Relaxed structures: Fm-3m NiSi2(111) on F-43m BP(111)B

3 cells of NiSi2(111) on 4 of BP(111)B, with [11-2] along [10-1]; the film is strained by −2.7% and −2.7% in the plane and +2.3% along its normal. The learned potential PET-MAD placed the film on the substrate, for up to three pairs of terminations. DFT then relaxed up to 6 Å on each side of the interface, with the rest of the substrate held and the rest of the film rigid, and the same atoms of each slab alone.

The interface (36 B, 12 Ni, 36 P and 24 Si atoms), relaxed in r2SCAN+rVV10:
108
Lattice="6.4021 0 0 -3.201 5.5444 0 0 0 48" pbc="T T F"
B 0.001 0.061 6.63
B -1.555 2.751 6.629
B 1.553 2.755 6.629
P 1.666 0.895 6.808
P 4.736 0.891 6.809
P -0.001 3.779 6.806
P 3.201 3.703 6.86
B 1.612 0.921 8.849
B 4.798 0.921 8.849
B 0.004 3.706 8.847
B 3.204 3.699 8.901
P 0.004 1.849 9.493
P 3.204 1.844 9.509
P -1.592 4.624 9.508
P 1.598 4.625 9.509
B 0 1.848 11.466
B 3.201 1.848 11.466
B -1.601 4.62 11.466
B 1.601 4.62 11.466
P 0 0 12.12
P 3.201 0 12.12
P -1.601 2.772 12.12
P 1.601 2.772 12.12
B 0 0 14.08
B 3.201 0 14.08
B -1.6 2.772 14.08
B 1.601 2.772 14.08
P 1.601 0.924 14.733
P 4.802 0.924 14.733
P 0 3.696 14.733
P 3.201 3.696 14.733
B 1.601 0.924 16.694
B 4.802 0.924 16.694
B 0 3.696 16.694
B 3.201 3.696 16.694
P 0 1.848 17.347
P 3.201 1.848 17.347
P -1.601 4.62 17.347
P 1.601 4.62 17.347
B 0 1.848 19.307
B 3.201 1.848 19.307
B -1.601 4.62 19.307
B 1.601 4.62 19.307
P 0 0 19.96
P 3.201 0 19.96
P -1.6 2.772 19.96
P 1.601 2.772 19.96
B 0 0 21.921
B 3.201 0 21.921
B -1.601 2.772 21.921
B 1.601 2.772 21.921
P 1.601 0.924 22.574
P 4.802 0.924 22.574
P 0 3.696 22.574
P 3.201 3.696 22.574
B 1.613 0.918 24.546
B 4.802 0.935 24.517
B -0.008 3.69 24.531
B 3.191 3.708 24.545
P 0.005 1.834 25.179
P 3.218 1.86 25.195
P -1.601 4.609 25.209
P 1.57 4.646 25.174
B 0.017 1.818 27.133
B 1.551 4.665 27.124
B 3.231 1.868 27.168
B -1.607 4.599 27.184
P 1.597 2.806 27.702
P 3.18 5.509 27.809
P 3.124 0.049 27.876
P -1.523 2.746 27.878
B 1.799 3.083 29.541
Si 2.782 4.77 29.977
Si 2.618 0.462 30.21
Si -0.898 2.505 30.219
Ni 4.642 0.622 31.224
Ni 1.319 2.274 31.153
Ni -1.766 4.328 31.244
Si 3.506 2.456 31.925
Si 0.389 4.255 31.93
Si 0.308 0.526 32.096
Si 4.598 0.578 33.488
Si 1.389 2.393 33.454
Si -1.785 4.265 33.498
Ni 0.325 0.551 34.425
Ni 3.523 2.416 34.353
Ni 0.346 4.253 34.356
Si 2.469 0.555 35.157
Si -0.742 2.41 35.157
Si 2.461 4.246 35.176
Si 0.327 0.551 36.695
Si 3.528 2.4 36.695
Si 0.327 4.248 36.695
Ni 2.459 0.552 37.498
Ni -0.742 2.4 37.498
Ni 2.459 4.248 37.498
Si 4.595 0.551 38.342
Si 1.394 2.4 38.342
Si -1.807 4.248 38.342
Si 2.46 0.555 39.869
Si -0.742 2.403 39.869
Si 2.459 4.251 39.869
Ni 4.593 0.555 40.639
Ni 1.392 2.404 40.639
Ni -1.809 4.252 40.639
Si 0.326 0.556 41.442
Si 3.527 2.405 41.442
Si 0.326 4.253 41.442

The strained slab of Fm-3m NiSi2(111) alone (12 Ni and 24 Si atoms), relaxed in r2SCAN+rVV10:
36
Lattice="6.4021 0 0 -3.201 5.5444 0 0 0 25.6" pbc="T T F"
Si 2.463 0.576 7.346
Si -0.738 2.424 7.346
Si 2.463 4.272 7.346
Ni 4.596 0.574 8.104
Ni 1.395 2.422 8.105
Ni -1.806 4.27 8.104
Si 0.328 0.574 8.851
Si 3.529 2.422 8.851
Si 0.328 4.27 8.851
Si 4.596 0.574 10.388
Si 1.395 2.422 10.388
Si -1.806 4.27 10.388
Ni 0.326 0.571 11.221
Ni 3.527 2.419 11.221
Ni 0.326 4.267 11.221
Si 2.46 0.57 12.035
Si -0.741 2.418 12.035
Si 2.46 4.267 12.035
Si 0.327 0.573 13.554
Si 3.528 2.421 13.554
Si 0.327 4.269 13.554
Ni 2.46 0.573 14.358
Ni -0.741 2.421 14.358
Ni 2.46 4.269 14.358
Si 4.595 0.573 15.201
Si 1.394 2.421 15.201
Si -1.807 4.269 15.201
Si 2.46 0.576 16.728
Si -0.741 2.424 16.728
Si 2.46 4.273 16.728
Ni 4.593 0.577 17.499
Ni 1.392 2.425 17.499
Ni -1.809 4.273 17.499
Si 0.326 0.578 18.301
Si 3.527 2.426 18.301
Si 0.326 4.274 18.301

The interface (36 B, 12 Ni, 36 P and 24 Si atoms), relaxed in r2SCAN+rVV10:
108
Lattice="6.4021 0 0 -3.201 5.5444 0 0 0 50.4" pbc="T T F"
P 1.612 4.647 7.03
B 4.804 0.757 8.427
B 0.177 3.83 8.424
B 3.059 3.818 8.416
B 1.6 0.954 8.717
P -0.013 1.893 8.908
P 3.226 1.886 8.911
P -1.586 4.637 8.893
P 1.617 4.649 9.414
B -0.015 1.879 11.012
B 3.204 1.881 11.013
B -1.616 4.62 10.981
B 1.603 4.63 11.27
P 0.017 0.033 11.716
P 3.171 0.026 11.7
P -1.609 2.798 11.675
P 1.598 2.768 11.723
B 0 0 13.673
B 3.201 0 13.673
B -1.6 2.772 13.673
B 1.601 2.772 13.673
P 1.601 0.924 14.326
P 4.802 0.924 14.326
P 0 3.696 14.326
P 3.201 3.696 14.326
B 1.601 0.924 16.286
B 4.802 0.924 16.286
B 0 3.696 16.286
B 3.201 3.696 16.286
P 0 1.848 16.94
P 3.201 1.848 16.94
P -1.601 4.62 16.94
P 1.601 4.62 16.94
B 0 1.848 18.9
B 3.201 1.848 18.9
B -1.601 4.62 18.9
B 1.601 4.62 18.9
P 0 0 19.553
P 3.201 0 19.553
P -1.6 2.772 19.553
P 1.601 2.772 19.553
B 0 0 21.514
B 3.201 0 21.514
B -1.601 2.772 21.514
B 1.601 2.772 21.514
P 1.601 0.924 22.167
P 4.802 0.924 22.167
P 0 3.696 22.167
P 3.201 3.696 22.167
B 1.601 0.924 24.127
B 4.802 0.924 24.127
B 0 3.696 24.127
B 3.201 3.696 24.127
P 0 1.848 24.781
P 3.201 1.848 24.781
P -1.601 4.62 24.781
P 1.601 4.62 24.781
B 3.199 1.848 26.644
B 0.017 1.847 26.788
B -1.612 4.605 26.788
B 1.592 4.637 26.788
P 3.169 0.046 27.401
P 6.401 0 27.438
P 4.775 2.722 27.401
P 1.654 2.775 27.401
B 3.151 0.735 29.238
B 2.257 2.444 29.237
B 4.185 2.365 29.238
B 6.399 0 29.396
P 4.793 0.773 30.197
P 1.468 1.005 30.198
P 3.329 3.767 30.198
Si 4.326 0.076 32.371
Si 1.098 1.754 32.373
Si 4.165 3.711 32.373
Ni -0.004 3.696 33.065
Ni 6.398 0 33.347
Ni 3.197 1.848 33.291
Si -1.066 1.863 33.934
Si 2.114 3.692 33.936
Si -1.06 5.532 33.936
Si -0.005 3.694 35.408
Si 3.197 1.847 35.524
Si 3.197 5.543 35.557
Ni -1.066 1.866 36.347
Ni 2.106 3.686 36.346
Ni -1.057 5.523 36.346
Si 4.267 0 37.131
Si 1.063 1.835 37.13
Si 4.254 3.692 37.131
Si 5.332 1.846 38.661
Si 2.131 3.694 38.661
Si -1.071 5.543 38.661
Ni 1.062 1.847 39.464
Ni 4.263 3.695 39.464
Ni 1.062 5.543 39.464
Si 3.197 1.846 40.308
Si -0.004 3.694 40.308
Si 3.197 5.543 40.308
Si 4.263 0.002 41.835
Si 1.062 1.85 41.835
Si 4.263 3.698 41.835
Ni 6.397 0.002 42.605
Ni 3.196 1.85 42.605
Ni -0.005 3.698 42.605
Si 2.13 0.003 43.407
Si 5.331 1.851 43.407
Si 2.13 3.699 43.407
